Relaxed structures from a DFT study of a Si dangling bond (backed by two Si and one O) near the interface of Hf0.5Zr0.5O2/SiO2 on Si(001)

They can include metastable forms and reference structures, such as a clean host or a free molecule. Learned potentials proposed many of the starting structures, and made any amorphous part.

A periodic cell (H7Hf34O260Si244Zr32, net moment 1 μB), relaxed in HSE06:
577
Lattice="10.8885 10.8885 0 -10.8885 10.8885 0 1.0861 -0.355 38.0228" pbc="T T T"
O -2.563 8.109 0.219
O -8.032 13.611 0.161
O 2.856 13.61 0.162
O -2.563 18.997 0.22
Si -1.421 9.263 0.272
Si -6.856 14.734 0.296
Si 4.033 14.734 0.297
Si -1.422 20.151 0.272
Si 1.598 1.723 0.424
Si 2.012 7.052 0.382
Si -6.778 9.388 0.441
Si 4.111 9.389 0.441
Si 1.598 12.611 0.425
Si 2.011 17.94 0.383
Si -3.679 6.968 0.506
Si -3.68 17.856 0.507
Si -1.708 3.57 0.628
Si -3.38 12.681 0.587
Si 7.508 12.681 0.587
Si -1.708 14.459 0.629
Si 0.248 8.145 1.555
Si -8.058 10.941 1.633
Si 2.831 10.941 1.634
Si 0.248 19.033 1.555
Si 3.028 5.457 1.725
Si -2.405 10.9 1.723
Si 8.484 10.9 1.724
Si -5.215 13.666 1.67
Si 5.673 13.666 1.671
Si 3.028 16.345 1.726
Si -2.574 5.382 1.813
Si -5.249 8.188 1.757
Si 5.639 8.188 1.757
Si -2.575 16.271 1.814
Si 0.105 2.757 1.862
Si 0.105 13.645 1.863
Si -1.098 6.792 3.005
Si -9.359 9.532 3.008
Si 1.529 9.531 3.008
Si -6.616 12.266 2.99
Si 4.273 12.265 2.99
Si -1.099 17.681 3.006
Si 1.561 4.155 3.075
Si -6.545 6.797 3.134
Si 4.343 6.797 3.134
Si -3.852 9.568 3.056
Si 7.036 9.568 3.056
Si 1.561 15.043 3.076
Si -1.103 1.289 3.199
Si -3.963 4.105 3.168
Si -1.104 12.177 3.199
Si -3.964 14.994 3.168
Si -2.538 2.706 4.444
Si 0.215 5.486 4.448
Si -7.975 8.188 4.393
Si -2.481 8.162 4.379
Si 2.913 8.188 4.393
Si -5.257 10.913 4.392
Si 5.632 10.913 4.393
Si -7.959 13.627 4.387
Si -2.54 13.593 4.443
Si 2.93 13.626 4.387
Si 0.214 16.374 4.449
Si -2.481 19.051 4.379
Si -5.245 5.465 4.545
Si -10.631 10.834 4.503
Si 0.257 10.833 4.503
Si -5.246 16.353 4.545
Si -1.156 4.09 5.779
Si 4.251 4.08 5.812
Si -3.83 6.834 5.811
Si 1.569 6.843 5.787
Si -6.603 9.542 5.768
Si -1.151 9.495 5.803
Si 4.285 9.541 5.767
Si -3.907 12.25 5.788
Si -9.283 12.259 5.794
Si 1.606 12.258 5.794
Si 6.983 12.251 5.787
Si -1.158 14.977 5.779
Si 4.253 14.969 5.811
Si -3.832 17.722 5.81
Si 1.568 17.733 5.786
Si -1.152 20.385 5.803
Si 0.214 2.728 7.139
Si 2.909 5.471 7.144
Si -5.227 8.191 7.143
Si 5.661 8.19 7.144
Si -2.526 10.884 7.12
Si 8.364 10.886 7.121
Si -5.252 13.616 7.148
Si 0.211 13.614 7.137
Si 5.639 13.617 7.148
Si 2.909 16.36 7.141
Si -2.495 5.448 7.171
Si 0.207 8.156 7.173
Si -7.936 10.906 7.166
Si 2.951 10.904 7.166
Si -2.498 16.335 7.17
Si 0.207 19.047 7.172
Si -1.173 1.364 8.482
Si -3.887 4.082 8.506
Si 1.559 4.116 8.499
Si -6.595 6.81 8.494
Si -1.145 6.806 8.546
Si 4.293 6.81 8.498
Si -9.318 9.532 8.505
Si -3.862 9.546 8.509
Si 1.571 9.528 8.506
Si 7.026 9.547 8.507
Si -1.174 12.249 8.481
Si -6.577 12.268 8.533
Si 4.313 12.267 8.529
Si -3.892 14.97 8.506
Si 1.557 15.003 8.493
Si -1.145 17.694 8.54
Si 2.95 2.785 9.848
Si 0.166 10.867 9.836
Si 11.057 10.873 9.836
Si 2.948 13.673 9.839
Si -5.242 5.447 9.865
Si 0.21 5.443 9.898
Si 5.643 5.446 9.871
Si -7.937 8.181 9.861
Si -2.523 8.176 9.888
Si 2.951 8.181 9.867
Si 8.365 8.175 9.881
Si -5.195 10.913 9.876
Si 5.694 10.913 9.874
Si -2.541 13.596 9.861
Si 8.353 13.6 9.866
Si 0.209 16.33 9.891
Si 1.557 1.385 11.087
Si 1.559 12.268 11.077
Si -1.2 4.088 11.214
Si -3.903 6.815 11.228
Si 1.585 6.822 11.229
Si 6.986 6.817 11.225
Si -6.534 9.533 11.201
Si 4.356 9.536 11.204
Si -1.204 14.974 11.202
Si 1.585 17.711 11.221
Si 4.309 4.108 11.285
Si -1.184 9.537 11.274
Si 9.705 9.537 11.264
Si -3.862 12.248 11.293
Si 7.027 12.249 11.291
Si 4.31 14.996 11.27
Si -7.923 10.972 12.403
Si 2.966 10.975 12.405
Si 0.173 13.544 12.439
Si 0.176 2.665 12.46
Si -2.552 5.465 12.589
Si 2.961 5.523 12.625
Si -5.208 8.182 12.638
Si 0.221 8.174 12.59
Si 5.683 8.183 12.639
Si -2.553 16.353 12.579
Si 2.964 16.409 12.61
Si 0.219 19.064 12.581
Si 8.331 10.846 12.695
Si -2.559 10.852 12.705
Si -5.212 13.621 12.665
Si 5.668 13.621 12.654
Si 1.534 4.059 13.749
Si -9.223 9.607 13.749
Si 1.53 14.936 13.71
Si 1.668 9.609 13.75
Si -1.16 6.827 13.946
Si -6.611 12.2 13.926
Si -1.104 12.214 13.934
Si 4.276 12.207 13.929
Si 9.781 12.203 13.93
Si -1.16 17.708 13.931
Si -3.879 15.015 14.033
Si 6.994 15.012 14.025
Si -6.638 6.927 14.054
Si 4.254 6.93 14.058
Si -3.887 9.482 14.156
Si 7.006 9.481 14.154
Si 2.631 2.515 15.076
Si 0.013 5.177 15.094
Si 2.623 13.415 15.071
Si 0.043 16.072 15.067
Si 0.562 0.188 15.169
Si -2.202 2.941 15.18
Si -7.611 8.782 15.223
Si 3.284 8.787 15.223
Si -5.792 10.405 15.233
Si 5.102 10.411 15.23
Si 0.564 11.081 15.168
Si -2.166 13.861 15.195
Si -5.038 5.775 15.324
Si 5.855 5.775 15.325
Si -2.65 7.853 15.475
Si 8.245 7.85 15.472
O 1.561 1.401 15.605
O -1.093 4.068 15.639
O 1.562 12.294 15.602
O -1.05 14.977 15.668
O -3.824 6.767 15.773
O 7.067 6.77 15.774
H 0.827 16.698 16.153
O 3.08 3.306 16.421
O 3.048 14.221 16.416
O -2.717 13.098 16.53
O 8.148 13.073 16.525
O 0.33 10.266 16.572
H -5.514 10.836 16.633
H 5.382 10.841 16.629
O 0.326 21.148 16.573
O 5.124 5.418 16.736
O 2.509 8.677 16.695
O 5.121 16.308 16.735
O 2.501 19.556 16.694
O -1.974 8.111 16.959
O -1.972 18.998 16.957
Si 1.305 9.386 17.543
Si 1.299 20.266 17.545
O -4.409 14.459 17.919
O 6.474 14.455 17.911
Si 2.595 3.393 17.959
O -0.804 5.943 17.953
Si -3.026 13.629 18.026
Si 7.859 13.627 18.016
Si 2.585 14.288 17.963
O -0.847 16.831 18.003
O 1.077 4.006 18.055
Si 5.315 4.665 18.142
O 1.068 14.897 18.084
Si 5.312 15.551 18.139
Si -1.078 7.526 18.189
O 0.352 8.275 18.226
Si -1.093 18.419 18.204
O 0.346 19.155 18.229
O -1.663 3.514 18.467
O -1.663 14.393 18.503
O 3.827 4.223 18.639
Si -0.377 4.52 18.622
O -8.234 12.811 18.596
O 2.654 12.812 18.588
O 3.824 15.111 18.637
O -8.909 10.277 18.704
O 1.982 10.282 18.706
Si -0.386 15.41 18.651
O -3.424 12.423 18.998
O 7.474 12.433 19.008
O -4.954 5.583 19.318
O 5.933 5.589 19.32
Si -8.827 11.662 19.544
Si 2.065 11.667 19.544
O -1.845 7.742 19.631
O -1.862 18.663 19.639
O 0.554 1.26 19.917
O 0.558 12.153 19.92
O -4.239 10.114 20.002
O 6.646 10.12 20.004
O -0.175 4.757 20.199
O -0.168 15.649 20.225
Si -3.365 11.466 20.285
Si 7.524 11.47 20.289
O -1.774 11.162 20.475
O 9.113 11.158 20.483
Si -4.513 5.223 20.835
Si -4.514 16.117 20.837
O -7.96 11.502 20.891
O 2.933 11.508 20.89
Si -0.508 1.04 21.087
O -3.063 4.587 21.115
Si -0.508 11.931 21.086
O -3.066 15.476 21.116
Si -1.67 8.01 21.227
Si -1.68 18.909 21.237
Hf -4.886 8.827 21.33
Hf 5.999 8.833 21.331
O -4.529 6.696 21.529
O 6.361 6.702 21.53
O -5.602 15.082 21.481
O 5.287 15.078 21.481
O -0.498 8.969 21.595
O -0.502 19.859 21.61
O 3.264 5.79 21.72
O -3.82 12.13 21.675
O 7.068 12.132 21.679
O 3.266 16.678 21.72
Zr -1.155 4.494 21.83
Zr -1.163 15.383 21.842
O -0.855 2.432 21.913
O -6.732 8.265 21.938
O 4.155 8.266 21.941
O -0.856 13.32 21.916
O -3.017 8.59 22.032
O 7.864 8.602 22.046
O -1.544 6.614 22.096
O -1.556 17.507 22.097
O 2.86 3.179 22.21
Si 3.897 4.398 22.244
O 1.563 7.716 22.198
O 2.86 14.068 22.212
Si 3.898 15.285 22.245
O 1.565 18.606 22.199
O 0.139 0.301 22.378
Si 3.029 7.214 22.426
O 0.133 11.188 22.377
Si 3.03 18.103 22.425
O -5.45 10.279 22.623
O 5.429 10.284 22.624
Hf -7.751 11.96 22.802
Hf 3.139 11.96 22.803
O 0.4 4.81 23.18
Zr 0.696 9.251 23.155
O 0.398 15.702 23.188
Zr 0.699 20.14 23.159
O -8.295 9.997 23.314
O 2.589 9.997 23.313
Zr -3.297 6.659 23.361
Zr -3.3 17.553 23.367
Hf -4.302 11.77 23.57
Hf 6.585 11.77 23.573
O -6.001 12.836 23.609
O 4.887 12.839 23.612
O 1.59 1.848 23.759
O 1.589 12.735 23.758
O 3.848 4.622 23.9
O -4.416 5.044 23.872
O 3.849 15.511 23.9
O -4.418 15.935 23.873
Hf -0.451 1.576 23.982
O -2.028 4.898 23.969
Hf -0.451 12.464 23.982
O -2.477 12.896 24.041
O 8.412 12.893 24.042
O -2.03 15.79 23.975
O 3.349 7.231 24.096
O -5.002 7.634 24.099
O 5.882 7.636 24.103
O 3.352 18.119 24.095
Hf 1.85 3.853 24.221
Zr -6.442 9.225 24.172
Zr 4.443 9.225 24.173
Hf 1.85 14.741 24.222
O 0.583 7.855 24.715
O 0.585 18.743 24.718
Zr -0.459 6.047 24.778
O -2.163 7.467 24.83
O -0.256 10.663 24.795
O 10.634 10.663 24.796
Zr -0.459 16.936 24.784
O -2.162 18.358 24.835
O -4.647 10.188 24.945
O 6.241 10.186 24.944
Hf 5.042 5.95 25.043
Hf 5.045 16.839 25.042
O -7.177 11.236 25.127
O 3.712 11.235 25.125
Zr -3.378 14.533 25.073
Zr 7.513 14.532 25.072
O 0.116 3.091 25.307
O 0.117 13.978 25.308
O 1.388 5.504 25.494
O 1.39 16.392 25.499
O -4.314 12.602 25.568
O 6.576 12.601 25.569
Zr -6.35 13.106 25.77
Zr 4.54 13.108 25.771
O 2.707 3.033 25.947
O 2.708 13.92 25.947
O -5.301 14.935 25.984
O 5.589 14.935 25.983
Hf 2.15 7.34 26.067
O -7.183 8.791 26.081
O 3.703 8.791 26.081
Hf 2.154 18.228 26.068
O -4.182 6.291 26.38
O 6.706 6.291 26.381
O 3.76 6.064 26.57
O -2.261 9.771 26.585
O 8.628 9.771 26.587
O 3.764 16.952 26.57
O -1.096 6.018 26.656
O -1.097 16.905 26.661
Hf -2.58 7.597 26.839
Hf 8.308 7.598 26.843
Hf -0.351 10.461 26.841
Hf 10.538 10.461 26.842
Zr -4.055 10.655 26.815
Zr 6.833 10.655 26.815
O 1.468 0.798 26.926
O 1.272 9.14 26.935
O 1.467 11.686 26.926
O 1.274 20.028 26.935
O -2.898 3.767 26.971
Zr -7.861 10.489 26.973
Zr 3.027 10.49 26.972
O -2.9 14.656 26.972
O -0.944 1.488 27.122
O -0.945 12.376 27.122
Hf 0.932 2.736 27.212
Hf 0.931 13.624 27.212
O -6.176 11.801 27.399
O 4.712 11.8 27.399
O -4.359 8.821 27.628
O 6.53 8.821 27.628
Zr -4.387 4.941 27.951
Zr -4.387 15.831 27.952
O 1.896 6.891 28.108
O -0.923 7.933 28.104
O 1.901 17.781 28.11
O -0.923 18.822 28.107
O -3.613 12.049 28.235
O 7.276 12.049 28.235
O -0.496 3.939 28.264
O -0.496 14.827 28.265
O 2.249 3.779 28.39
O 2.249 14.668 28.391
Hf -2.011 13.413 28.458
Hf 8.878 13.413 28.458
O -5.973 14.568 28.515
O 4.916 14.567 28.513
Zr 3.356 5.49 28.56
O -2.86 6.188 28.604
Zr 3.357 16.378 28.56
O -2.861 17.077 28.607
Hf -0.927 5.88 28.819
Hf -0.929 16.768 28.822
O -5.68 6.418 28.915
O 5.207 6.419 28.914
O -0.271 10.345 28.932
O 10.618 10.345 28.933
O -8.115 9.719 28.954
O 2.773 9.719 28.953
Zr 0.822 8.529 29.053
Zr 0.823 19.417 29.054
Zr -5.28 12.791 29.266
Zr 5.609 12.791 29.266
O 0.916 1.881 29.44
O 0.916 12.769 29.439
Hf -5.107 8.346 29.462
Hf 5.78 8.347 29.463
O -3.59 14.368 29.481
O 7.299 14.368 29.48
O -5.479 10.477 29.701
O 5.408 10.477 29.701
O -7.147 12.403 29.964
O 3.741 12.403 29.963
O 0.181 6.948 30.194
O 0.183 17.835 30.195
Hf 2.359 2.973 30.28
O -1.634 12.771 30.342
O 9.254 12.771 30.341
Hf 2.359 13.861 30.28
O 2.903 5.105 30.446
O 2.904 15.992 30.446
O -3.505 8.223 30.462
O 7.383 8.224 30.462
Hf -7.27 10.374 30.592
Hf 3.616 10.374 30.591
Zr -0.003 11.387 30.658
Zr 10.886 11.387 30.658
O -1.335 4.667 30.828
O -1.336 15.556 30.829
O -6.459 8.492 30.977
O 4.429 8.492 30.977
O 0.896 9.371 30.968
O 0.895 20.259 30.968
O -5.039 13.405 31.33
O 5.849 13.406 31.33
Zr -2.966 14.148 31.487
Zr 7.923 14.148 31.486
O 1.973 0.863 31.679
O 1.063 3.697 31.733
O 1.973 11.752 31.679
O 1.063 14.586 31.732
Si -0.3 4.509 32.046
Si -3.165 8.429 32.024
Si 7.724 8.429 32.024
Si -0.3 15.398 32.046
O 3.509 3.388 32.144
O 3.509 14.276 32.145
O -3.8 4.955 32.176
Hf 0.282 7.874 32.225
O -3.8 15.843 32.177
Hf 0.282 18.762 32.226
O 2.411 7.224 32.34
O -1.705 7.872 32.28
O 2.411 18.112 32.34
O -1.705 18.76 32.28
O -3.409 9.976 32.397
O 7.48 9.976 32.397
O -1 11.019 32.373
O 9.889 11.02 32.373
Zr 2.522 5.194 32.552
Si -6.055 13.499 32.602
Si 4.834 13.499 32.602
Zr 2.522 16.082 32.552
O 0.352 5.825 32.699
O -3.071 12.616 32.719
O 7.817 12.616 32.718
O 0.352 16.713 32.7
O -7.661 9.853 32.772
O 3.227 9.854 32.772
O -4.362 7.617 32.855
O 6.526 7.618 32.855
O 4.755 5.977 33.047
Hf -6.815 7.969 33.037
Hf 4.073 7.969 33.037
Si -2.471 11.156 33.017
Si 8.418 11.157 33.017
O -6.62 12.019 32.979
O 4.269 12.019 32.979
O 4.755 16.865 33.047
Si -8.129 11.375 33.072
Si 2.76 11.375 33.072
O -1.095 3.606 33.169
Si -4.489 5.968 33.193
Si 6.4 5.969 33.193
O -1.095 14.494 33.169
O -5.457 14.213 33.94
O 5.431 14.213 33.94
O 0.306 8.722 34.019
O 0.306 19.611 34.02
O 1.936 0.791 34.391
O 1.936 11.68 34.392
O 2.452 5.242 34.506
O 2.453 16.13 34.506
O -3.682 5.858 34.605
O -2.626 10.973 34.637
O 8.263 10.973 34.637
O -3.682 16.747 34.605
Si -0.885 3.447 34.825
Si -0.885 14.335 34.825
O 3.431 7.652 34.899
O 3.431 18.541 34.899
O 0.637 2.889 35.177
O 0.636 13.777 35.178
O -1.612 7.468 35.344
O -2.076 13.401 35.346
O 8.812 13.402 35.346
O -1.612 18.356 35.344
O 3.494 2.539 35.426
O -1.243 4.915 35.385
O 3.494 13.427 35.427
O -1.244 15.803 35.386
Si 1.968 1.951 35.534
Si 2.464 6.494 35.53
Si -0.123 8.151 35.455
Si 1.968 12.839 35.535
Si -5.771 13.691 35.467
Si 5.117 13.691 35.467
Si 2.464 17.382 35.53
Si -0.122 19.039 35.455
Si -2.388 6.067 35.574
O -4.675 12.477 35.607
O 6.214 12.477 35.608
Si -2.388 16.956 35.574
Si -3.065 12.148 35.653
Si 7.823 12.148 35.653
O 0.957 7.008 35.823
O 0.957 17.896 35.823
O -0.078 9.228 36.7
O -5.449 14.69 36.716
O 5.439 14.69 36.717
O -0.078 20.116 36.701
O 1.884 1.255 36.995
O 2.89 5.923 36.99
O 1.884 12.143 36.995
O 2.89 16.811 36.99
O -3.011 6.005 37.071
O -3.011 16.893 37.071
O -2.73 11.697 37.156
O 8.159 11.696 37.156
H -0.148 3.637 37.318
H -5.046 9.607 37.254
H 5.842 9.608 37.254
H -0.147 14.526 37.319
O -6.778 7.906 37.991
O 4.111 7.906 37.991
